Relaxed point defects in Y2CrSbO7 (Imma)

Each is one defect in a periodic cell, named by the atoms that it adds and removes. Nearby atoms may have rearranged, and its site needn't be the most stable one. Unless it was free, the lattice is the bulk crystal's, which may come from another functional.

One O vacancy (Cr8O55Sb8Y16, net moment 24 μB), relaxed in HSE06:
87
Lattice="-7.1692 7.2317 0 -14.3383 0 0 7.1692 0 10.127" pbc="T T T"
O -10.717 1.808 0.805
O -3.621 1.808 0.805
O -14.338 1.808 1.348
O -7.169 1.808 1.279
O -16.479 3.898 1.264
O -12.197 3.898 1.264
O -9.296 3.932 1.289
O -5.042 3.932 1.289
O -19.367 6.95 1.264
O -16.465 6.916 1.289
O -12.212 6.916 1.289
O -9.31 6.95 1.264
O -14.338 5.39 1.651
O -7.169 5.457 1.651
Y -12.43 1.808 2.416
Y -1.908 1.808 2.416
Cr -16.122 5.391 2.543
Cr -12.554 5.391 2.543
Cr -8.953 5.457 2.543
Cr -5.385 5.457 2.543
Y -8.924 1.808 2.563
Y -5.415 1.808 2.563
O -10.754 5.424 3.445
O -3.585 5.424 3.445
O -10.712 1.808 3.767
O -3.626 1.808 3.767
O -12.896 3.723 3.763
O -1.442 3.723 3.763
O -8.622 3.913 3.779
O -5.717 3.913 3.779
O -15.791 6.935 3.779
O -12.886 6.935 3.779
O -8.612 7.125 3.763
O -5.727 7.125 3.763
O -7.169 1.808 4.289
Y -10.757 0.008 5.068
Y -3.581 0.008 5.068
Sb 0 0.248 5.091
Sb 0 3.368 5.091
Y -10.757 3.608 5.068
Y -3.581 3.608 5.068
Sb -7.169 3.672 5.063
Sb -14.338 7.176 5.063
O -14.338 5.322 5.79
O -7.169 5.526 5.79
O -10.754 5.424 6.348
O -3.585 5.424 6.348
O -8.614 0.246 6.351
O -5.724 0.246 6.351
O -1.511 0.273 6.38
O 1.511 0.273 6.38
O -12.828 3.343 6.38
O -1.511 3.343 6.38
O -8.614 3.37 6.351
O -5.724 3.37 6.351
O -10.729 1.808 6.707
O -3.61 1.808 6.707
Cr -8.955 1.808 7.601
Cr -5.384 1.808 7.601
Cr -1.815 1.808 7.614
Cr 1.815 1.808 7.614
Y -12.563 5.408 7.556
Y -8.945 5.439 7.556
Y -5.394 5.439 7.556
Y -1.775 5.408 7.556
O -7.169 1.808 8.515
O 0 1.808 8.471
O -7.169 5.415 8.829
O 0 5.433 8.829
O -5.033 0.297 8.859
O -2.104 0.285 8.875
O 2.104 0.285 8.875
O 5.033 0.297 8.859
O -9.306 3.319 8.859
O -5.033 3.319 8.859
O -2.104 3.331 8.875
O 2.104 3.331 8.875
O -10.754 5.424 9.293
O -3.585 5.424 9.293
Y -7.169 0.006 10.123
Sb -10.771 3.63 10.119
Y -7.169 3.61 10.123
Sb -3.568 3.63 10.119
Y 0 3.623 10.12
Sb -10.737 7.218 10.119
Y -7.169 7.225 10.12
Sb -3.601 7.218 10.119
